Computed properties of Cu2MnI4 (Fmm2)

Cu2MnI4 was modelled from Cu2CoI4 (I-42m; itself a constructed crystal) by replacing Co by Mn.

VASP relaxed the cell in r2SCAN, with PBE PAW potentials (Mn_pv, Cu, I), a 500 eV cutoff, Gaussian smearing of 0.02 eV. That geometry also served for the hybrid HSE06 (VASP). A copy was also relaxed with PBEsol (GPAW).

Computing times, on virtual CPUs of a shared AMD EPYC server
Method | k-points | One run
r2SCAN (VASP) | 4×4×3 | not given
r2SCAN (GPAW) | 4×4×3 | 29 min on 8 CPUs
PBEsol (GPAW) | 4×4×3 | 5.6 min on 8 CPUs
HSE06 (VASP) | 2×2×2 | not given
PBEsol+DMFT (w2dynamics) | 6×6×6 | not given
One run is the wall time to compute the 14-atom cell from scratch, at fixed geometry with those k-points, plus any analysis of its bands, orbitals and charges, which differs between methods. DMFT's k-points and times are for primitive cells, which can have fewer atoms, and one run covers its bands and all the iterations of its loop.

To within 0.02 Å, the relaxed crystal has the higher symmetry I-42m. In a test of crystals so near a higher symmetry, about one in twenty had stopped over 1 meV per atom short of its minimum. Spin-orbit coupling is left out of the properties listed below, though the crystal holds I. The formation energy's elemental references include the I2 molecule and antiferromagnetic fcc Mn. Bulk Cu2MnI4 was computed with one antiparallel order, which can lower its symmetry. At its relaxed geometry under PBEsol, the parallel order ends within 15 meV per magnetic atom, so the true order is left open.

data_Cu2MnI4
_symmetry_space_group_name_H-M 'Fmm2'
_symmetry_Int_Tables_number 42
_cell_length_a 8.607
_cell_length_b 8.615
_cell_length_c 12.154
_cell_angle_alpha 90
_cell_angle_beta 90
_cell_angle_gamma 90
loop_
_atom_site_label
_atom_site_fract_x
_atom_site_fract_y
_atom_site_fract_z
Mn1 0 0 0.9998
Cu1 0.25 0.25 0.25
I1 0.2582 0 0.1276
I2 0 0.2416 0.3725

At 0 K, the machine-learned potential MACE-MPA-0+D3(BJ) finds no imaginary vibration at the zone centre.

Property | r2SCAN | HSE06 | PBEsol
Band gap (eV) | 1.90 | 3.25 | 1.19
Formation energy (eV/atom) | −0.600 | n/a | −0.382
Volume per atom (Å³) | 32.19 | n/a | 30.49
Harmonic-mean hole mass (m_e) | 0.83 | n/a | n/a

In r2SCAN the gap is indirect; the valence edge is mainly Cu d and I p; the conduction edge is mainly Mn d. Dynamical mean-field theory (PBEsol+DMFT in w2dynamics; U = 6.8 eV and J = 0.76 eV on Mn d; a static U of 3 eV on I p) describes the paramagnet at 600 K. Such results depend on U and J, and a gap is typically 0.6 eV off. The paramagnet is an insulator, whose gap is set by a wide band with few states. It has a gap of about 2.6 eV and unscreened d moments of up to 4.9 μB.